Relaxed structures: P63/mmc Ta4AlC3(0001) on Pnma Sb2Se3(100)

11 cells of Ta4AlC3(0001) on 2 of Sb2Se3(100), with [5-4-10] along [010]; the film is strained by +4.5% and −4.0% in the plane and +0.1% along its normal. The learned potential PET-MAD placed the film on the substrate, for up to three pairs of terminations. DFT then relaxed up to 6 Å on each side of the interface, with the rest of the substrate held and the rest of the film rigid, and the same atoms of each slab alone.

The interface (11 Al, 33 C, 32 Sb, 48 Se and 44 Ta atoms), relaxed in r2SCAN+rVV10:
168
Lattice="7.983 0 0 0 11.6356 0 0 0 50.4" pbc="T T F"
Se 0.994 2.22 7.339
Se 4.985 2.22 7.339
Sb 2.986 0.526 8.211
Sb 6.977 0.526 8.211
Se 2.988 5.281 8.156
Se 6.979 5.281 8.156
Se 0.997 10.084 9.335
Se 4.989 10.084 9.335
Sb 0.992 4.043 9.401
Sb 4.984 4.043 9.401
Sb 2.988 7.879 10.318
Sb 6.979 7.879 10.318
Se 2.992 1.492 10.589
Se 6.983 1.492 10.589
Se 0.994 6.416 11.421
Se 4.985 6.416 11.421
Sb 0.993 11.212 11.664
Sb 4.984 11.212 11.664
Se 2.994 9.385 12.489
Se 6.985 9.385 12.489
Se 0.998 3.567 13.443
Se 4.989 3.567 13.443
Sb 2.994 5.378 14.223
Sb 6.985 5.378 14.223
Se 2.994 0.633 14.435
Se 6.985 0.633 14.435
Se 0.998 7.304 15.324
Se 4.989 7.304 15.324
Sb 0.998 1.996 15.605
Sb 4.989 1.996 15.605
Sb 2.994 9.64 16.324
Sb 6.985 9.64 16.324
Se 2.994 4.331 16.604
Se 6.985 4.331 16.604
Se 0.998 11.002 17.494
Se 4.989 11.002 17.494
Sb 0.998 6.258 17.706
Sb 4.989 6.258 17.706
Se 2.994 8.068 18.485
Se 6.985 8.068 18.485
Se 0.998 2.251 19.44
Se 4.989 2.251 19.44
Sb 2.994 0.44 20.219
Sb 6.985 0.44 20.219
Se 2.994 5.184 20.431
Se 6.985 5.184 20.431
Se 0.998 10.149 21.321
Se 4.989 10.149 21.321
Sb 0.998 3.822 21.601
Sb 4.989 3.822 21.601
Sb 2.994 7.814 22.32
Sb 6.985 7.814 22.32
Se 2.994 1.487 22.601
Se 6.985 1.487 22.601
Se 0.998 6.451 23.49
Se 4.989 6.451 23.49
Sb 0.998 11.196 23.703
Sb 4.989 11.196 23.703
Se 2.994 9.385 24.482
Se 6.985 9.385 24.482
Se 1.146 3.586 25.496
Se 5.056 3.769 25.648
Sb 2.99 5.363 26.341
Se 7.052 0.776 26.459
Se 2.928 0.498 26.744
Sb 6.674 5.845 26.711
Se 0.861 8.764 27.306
Sb 1.064 2.305 27.725
Se 4.931 7.331 27.683
Sb 5.087 2.44 27.979
Sb 7.258 10.527 28.296
Se 3.032 4.224 28.681
Sb 2.175 10.517 28.662
Se 7.005 4.196 28.776
Sb 1.258 6.069 31.029
Sb 5.253 6.433 30.987
Se 7.248 1.05 31.307
Se 3.842 2.088 31.296
Se 7.856 9.268 31.328
Se 4.552 10.262 31.294
Ta 5.164 0.522 33.13
Ta 3.686 6.807 33.238
Ta 5.916 8.906 33.169
Ta 0.105 11.056 33.225
Ta 2.297 1.583 33.301
Ta 7.389 2.621 33.279
Ta 4.465 3.698 33.26
Ta 1.551 4.706 33.323
Ta 6.655 5.724 33.266
Ta 0.84 7.911 33.255
Ta 3.036 10.003 33.293
C 3.458 0.142 34.408
C 0.545 1.211 34.444
C 5.652 2.275 34.389
C 7.103 7.505 34.387
C 4.182 8.578 34.396
C 6.381 10.705 34.363
C 2.783 3.292 34.456
C 7.842 4.365 34.492
C 4.927 5.454 34.459
C 2.017 6.443 34.498
C 1.292 9.648 34.455
Ta 6.797 0.854 35.677
Ta 3.947 1.882 35.719
Ta 1.045 2.953 35.745
Ta 6.125 4.01 35.734
Ta 3.23 5.033 35.739
Ta 0.293 6.135 35.733
Ta 5.377 7.205 35.691
Ta 2.483 8.238 35.727
Ta 7.542 9.269 35.696
Ta 4.667 10.361 35.682
Ta 1.738 11.412 35.707
C 2.946 10.002 37.048
C 0.026 11.062 37.034
C 5.116 0.472 37.053
C 2.223 1.526 37.063
C 7.293 2.58 37.058
C 4.395 3.647 37.067
C 1.491 4.719 37.07
C 6.558 5.771 37.063
C 3.668 6.835 37.054
C 0.757 7.903 37.052
C 5.837 8.947 37.052
Ta 3.396 0.125 38.374
Ta 0.493 1.183 38.374
Ta 5.573 2.24 38.374
Ta 2.67 3.298 38.374
Ta 7.75 4.356 38.374
Ta 4.847 5.414 38.374
Ta 1.944 6.472 38.374
Ta 7.024 7.529 38.374
Ta 4.121 8.587 38.374
Ta 1.218 9.645 38.374
Ta 6.298 10.703 38.374
C 6.761 0.831 39.663
C 3.858 1.889 39.663
C 0.955 2.947 39.663
C 6.035 4.005 39.663
C 3.133 5.062 39.663
C 0.23 6.12 39.663
C 5.31 7.178 39.663
C 2.407 8.236 39.663
C 7.487 9.293 39.663
C 4.584 10.351 39.663
C 1.681 11.409 39.663
Ta 5.038 0.48 40.86
Ta 2.135 1.538 40.86
Ta 7.215 2.596 40.86
Ta 4.313 3.653 40.86
Ta 1.41 4.711 40.86
Ta 6.49 5.769 40.86
Ta 3.587 6.827 40.86
Ta 0.684 7.885 40.86
Ta 5.764 8.942 40.86
Ta 2.861 10 40.86
Ta 7.941 11.058 40.86
Al 3.321 0.128 43.046
Al 0.418 1.186 43.046
Al 5.498 2.244 43.046
Al 2.595 3.302 43.046
Al 7.676 4.359 43.046
Al 4.773 5.417 43.046
Al 1.87 6.475 43.046
Al 6.95 7.533 43.046
Al 4.047 8.59 43.046
Al 1.144 9.648 43.046
Al 6.224 10.706 43.046

The strained slab of P63/mmc Ta4AlC3(0001) alone (11 Al, 33 C and 44 Ta atoms), relaxed in r2SCAN+rVV10:
88
Lattice="7.983 0 0 0 11.6356 0 0 0 23.04" pbc="T T F"
Ta 5.16 0.452 6.643
Ta 2.257 1.51 6.643
Ta 7.337 2.568 6.643
Ta 4.434 3.626 6.643
Ta 1.532 4.683 6.643
Ta 6.612 5.741 6.643
Ta 3.709 6.799 6.643
Ta 0.806 7.857 6.643
Ta 5.886 8.914 6.643
Ta 2.983 9.972 6.643
Ta 0.08 11.03 6.643
C 3.439 0.102 7.788
C 0.536 1.16 7.788
C 5.616 2.218 7.788
C 2.713 3.275 7.788
C 7.794 4.333 7.788
C 4.891 5.391 7.788
C 1.988 6.449 7.788
C 7.068 7.507 7.788
C 4.165 8.564 7.788
C 1.262 9.622 7.788
C 6.342 10.68 7.788
Ta 6.798 0.808 9.086
Ta 3.895 1.865 9.086
Ta 0.993 2.923 9.086
Ta 6.073 3.981 9.086
Ta 3.17 5.039 9.086
Ta 0.267 6.097 9.086
Ta 5.347 7.154 9.086
Ta 2.444 8.212 9.086
Ta 7.524 9.27 9.086
Ta 4.621 10.328 9.086
Ta 1.718 11.386 9.086
C 5.079 0.453 10.429
C 2.177 1.511 10.429
C 7.257 2.568 10.429
C 4.354 3.626 10.429
C 1.451 4.684 10.429
C 6.531 5.742 10.429
C 3.628 6.8 10.429
C 0.725 7.857 10.429
C 5.805 8.915 10.429
C 2.902 9.973 10.429
C -0.001 11.031 10.429
Ta 3.361 0.099 11.743
Ta 0.458 1.157 11.743
Ta 5.538 2.215 11.743
Ta 2.635 3.272 11.743
Ta 7.715 4.33 11.743
Ta 4.812 5.388 11.743
Ta 1.909 6.446 11.743
Ta 6.989 7.504 11.743
Ta 4.087 8.561 11.743
Ta 1.184 9.619 11.743
Ta 6.264 10.677 11.743
C 6.726 0.805 13.033
C 3.824 1.863 13.033
C 0.921 2.921 13.033
C 6.001 3.979 13.033
C 3.098 5.037 13.033
C 0.195 6.094 13.033
C 5.275 7.152 13.033
C 2.372 8.21 13.033
C 7.452 9.268 13.033
C 4.549 10.326 13.033
C 1.646 11.383 13.033
Ta 5.003 0.454 14.229
Ta 2.101 1.512 14.229
Ta 7.181 2.57 14.229
Ta 4.278 3.628 14.229
Ta 1.375 4.686 14.229
Ta 6.455 5.743 14.229
Ta 3.552 6.801 14.229
Ta 0.649 7.859 14.229
Ta 5.729 8.917 14.229
Ta 2.826 9.974 14.229
Ta 7.906 11.032 14.229
Al 3.286 0.102 16.416
Al 0.384 1.16 16.416
Al 5.463 2.218 16.416
Al 2.561 3.276 16.416
Al 7.641 4.334 16.416
Al 4.738 5.391 16.416
Al 1.835 6.449 16.416
Al 6.915 7.507 16.416
Al 4.012 8.565 16.416
Al 1.109 9.623 16.416
Al 6.189 10.68 16.416

The interface (11 Al, 33 C, 32 Sb, 48 Se and 44 Ta atoms), relaxed in r2SCAN+rVV10:
168
Lattice="7.983 0 0 0 11.6356 0 0 0 48" pbc="T T F"
Se 0.994 2.22 6.611
Se 4.985 2.22 6.611
Se 2.988 5.281 7.428
Se 6.979 5.281 7.428
Sb 2.986 0.526 7.483
Sb 6.977 0.526 7.483
Se 0.997 10.084 8.607
Se 4.989 10.084 8.607
Sb 0.992 4.043 8.672
Sb 4.984 4.043 8.672
Sb 2.988 7.879 9.589
Sb 6.979 7.879 9.589
Se 2.992 1.492 9.861
Se 6.983 1.492 9.861
Se 0.994 6.416 10.692
Se 4.985 6.416 10.692
Sb 0.993 11.212 10.935
Sb 4.984 11.212 10.935
Se 2.994 9.385 11.76
Se 6.985 9.385 11.76
Se 0.998 3.567 12.715
Se 4.989 3.567 12.715
Sb 2.994 5.378 13.494
Sb 6.985 5.378 13.494
Se 2.994 0.633 13.706
Se 6.985 0.633 13.706
Se 0.998 7.304 14.596
Se 4.989 7.304 14.596
Sb 0.998 1.996 14.876
Sb 4.989 1.996 14.876
Sb 2.994 9.64 15.595
Sb 6.985 9.64 15.595
Se 2.994 4.331 15.876
Se 6.985 4.331 15.876
Se 0.998 11.002 16.765
Se 4.989 11.002 16.765
Sb 0.998 6.258 16.977
Sb 4.989 6.258 16.977
Se 2.994 8.068 17.757
Se 6.985 8.068 17.757
Se 0.998 2.251 18.711
Se 4.989 2.251 18.711
Sb 2.994 0.44 19.49
Sb 6.985 0.44 19.49
Se 2.994 5.184 19.703
Se 6.985 5.184 19.703
Se 0.998 10.149 20.592
Se 4.989 10.149 20.592
Sb 0.998 3.822 20.873
Sb 4.989 3.822 20.873
Sb 2.994 7.814 21.592
Sb 6.985 7.814 21.592
Se 2.994 1.487 21.872
Se 6.985 1.487 21.872
Se 0.998 6.451 22.762
Se 4.989 6.451 22.762
Sb 0.998 11.196 22.974
Sb 4.989 11.196 22.974
Se 2.994 9.385 23.753
Se 6.985 9.385 23.753
Se 5.148 3.669 24.695
Se 1.153 3.777 24.782
Se 3.014 0.708 25.591
Se 7.213 0.663 25.609
Sb 3.263 5.57 25.745
Sb 7.302 5.747 25.758
Sb 7.77 9.953 26.744
Sb 5.029 2.193 26.787
Sb 2.553 10.038 26.817
Sb 1.069 2.298 26.91
Se 1.211 7.121 27.099
Se 5.184 7.122 27.144
Se 7.078 4.126 27.805
Se 3.2 4.018 27.855
Sb 4.769 6.421 29.75
Se 2.763 0.608 29.932
Sb 0.872 5.199 29.877
Se 6.343 9.845 29.857
Se 6.18 1.89 29.966
Se 2.03 8.794 30.669
Al 2.65 6.604 31.596
Al 6.367 11.588 31.628
Al 4.199 1.738 31.671
Al 7.258 3.18 31.678
Al 7.102 6.068 31.685
Al 5.337 8.281 31.654
Al 7.897 9.243 31.683
Al 3.422 10.531 31.733
Al 1.209 0.681 31.831
Al 1.922 3.642 31.765
Al 4.731 4.654 31.778
Ta 2.102 8.724 33.827
Ta 0.658 2.403 33.927
Ta 3.562 3.414 33.917
Ta 6.442 4.499 33.942
Ta 1.36 5.544 33.885
Ta 4.283 6.584 33.878
Ta 7.168 7.708 33.893
Ta 4.974 9.794 33.914
Ta 7.899 10.89 33.901
Ta 2.803 0.27 34.008
Ta 5.702 1.311 33.972
C 7.443 0.985 35.144
C 0.186 4.156 35.139
C 3.079 5.209 35.105
C 5.99 6.278 35.126
C 0.925 7.343 35.073
C 3.794 8.374 35.088
C 6.711 9.453 35.118
C 1.627 10.462 35.109
C 4.545 11.547 35.144
C 2.361 2.056 35.159
C 5.258 3.092 35.152
Ta 1.165 0.621 36.417
Ta 4.075 1.684 36.425
Ta 6.979 2.743 36.406
Ta 1.899 3.801 36.399
Ta 4.8 4.857 36.399
Ta 7.706 5.924 36.388
Ta 2.624 6.977 36.371
Ta 5.526 8.024 36.389
Ta 0.456 9.091 36.373
Ta 3.349 10.138 36.397
Ta 6.249 11.193 36.407
C 2.888 0.272 37.732
C 5.79 1.329 37.732
C 0.711 2.387 37.732
C 3.613 3.445 37.732
C 6.516 4.503 37.732
C 1.436 5.56 37.732
C 4.339 6.618 37.732
C 7.242 7.676 37.732
C 2.162 8.734 37.732
C 5.065 9.791 37.732
C 7.968 10.849 37.732
Ta 7.53 0.976 39.048
Ta 2.45 2.033 39.048
Ta 5.352 3.091 39.048
Ta 0.272 4.149 39.048
Ta 3.175 5.207 39.048
Ta 6.078 6.264 39.048
Ta 0.998 7.322 39.048
Ta 3.901 8.38 39.048
Ta 6.804 9.438 39.048
Ta 1.724 10.495 39.048
Ta 4.627 11.553 39.048
C 1.252 0.62 40.337
C 4.155 1.678 40.337
C 7.058 2.735 40.337
C 1.978 3.793 40.337
C 4.881 4.851 40.337
C 7.784 5.909 40.337
C 2.704 6.966 40.337
C 5.607 8.024 40.337
C 0.527 9.082 40.337
C 3.429 10.14 40.337
C 6.332 11.198 40.337
Ta 2.961 0.265 41.539
Ta 5.864 1.323 41.539
Ta 0.784 2.381 41.539
Ta 3.687 3.438 41.539
Ta 6.59 4.496 41.539
Ta 1.51 5.554 41.539
Ta 4.413 6.612 41.539
Ta 7.315 7.67 41.539
Ta 2.236 8.727 41.539
Ta 5.138 9.785 41.539
Ta 0.058 10.843 41.539

The strained slab of P63/mmc Ta4AlC3(0001) alone (11 Al, 33 C and 44 Ta atoms), relaxed in r2SCAN+rVV10:
88
Lattice="7.983 0 0 0 11.6356 0 0 0 23.04" pbc="T T F"
Al 1.264 0.453 6.556
Al 4.166 1.508 6.555
Al 7.069 2.568 6.555
Al 1.989 3.623 6.555
Al 4.893 4.683 6.555
Al 7.794 5.738 6.555
Al 2.716 6.797 6.555
Al 5.618 7.856 6.555
Al 0.537 8.915 6.555
Al 3.441 9.971 6.556
Al 6.343 11.026 6.555
Ta 2.992 0.094 8.796
Ta 5.895 1.152 8.795
Ta 0.815 2.21 8.796
Ta 3.718 3.267 8.795
Ta 6.62 4.325 8.796
Ta 1.54 5.383 8.795
Ta 4.443 6.441 8.796
Ta 7.346 7.498 8.795
Ta 2.266 8.556 8.795
Ta 5.169 9.614 8.796
Ta 0.089 10.672 8.796
C 7.618 0.799 9.999
C 2.538 1.857 9.999
C 5.441 2.915 9.999
C 0.361 3.973 9.999
C 3.264 5.031 9.999
C 6.167 6.088 9.999
C 1.087 7.146 9.999
C 3.989 8.204 9.999
C 6.892 9.262 9.999
C 1.812 10.319 9.999
C 4.715 11.377 9.999
Ta 1.356 0.446 11.28
Ta 4.259 1.503 11.28
Ta 7.162 2.561 11.28
Ta 2.082 3.619 11.28
Ta 4.984 4.677 11.28
Ta 7.888 5.735 11.28
Ta 2.807 6.792 11.28
Ta 5.71 7.85 11.28
Ta 0.63 8.908 11.28
Ta 3.533 9.966 11.28
Ta 6.436 11.024 11.28
C 3.07 0.093 12.608
C 5.973 1.151 12.608
C 0.893 2.209 12.608
C 3.796 3.267 12.608
C 6.698 4.324 12.608
C 1.618 5.382 12.608
C 4.521 6.44 12.608
C 7.424 7.498 12.608
C 2.344 8.555 12.608
C 5.247 9.613 12.608
C 0.167 10.671 12.608
Ta 7.712 0.797 13.925
Ta 2.632 1.855 13.925
Ta 5.535 2.913 13.925
Ta 0.455 3.97 13.925
Ta 3.357 5.028 13.925
Ta 6.26 6.086 13.925
Ta 1.18 7.144 13.925
Ta 4.083 8.202 13.925
Ta 6.986 9.259 13.925
Ta 1.906 10.317 13.925
Ta 4.809 11.375 13.925
C 1.435 0.442 15.213
C 4.337 1.499 15.213
C 7.24 2.557 15.213
C 2.16 3.615 15.213
C 5.063 4.673 15.213
C 7.966 5.731 15.213
C 2.886 6.788 15.213
C 5.789 7.846 15.213
C 0.709 8.904 15.213
C 3.612 9.962 15.213
C 6.514 11.019 15.213
Ta 3.143 0.087 16.416
Ta 6.046 1.145 16.416
Ta 0.966 2.202 16.416
Ta 3.869 3.26 16.416
Ta 6.772 4.318 16.416
Ta 1.692 5.376 16.416
Ta 4.595 6.434 16.416
Ta 7.498 7.491 16.416
Ta 2.418 8.549 16.416
Ta 5.32 9.607 16.416
Ta 0.24 10.665 16.416
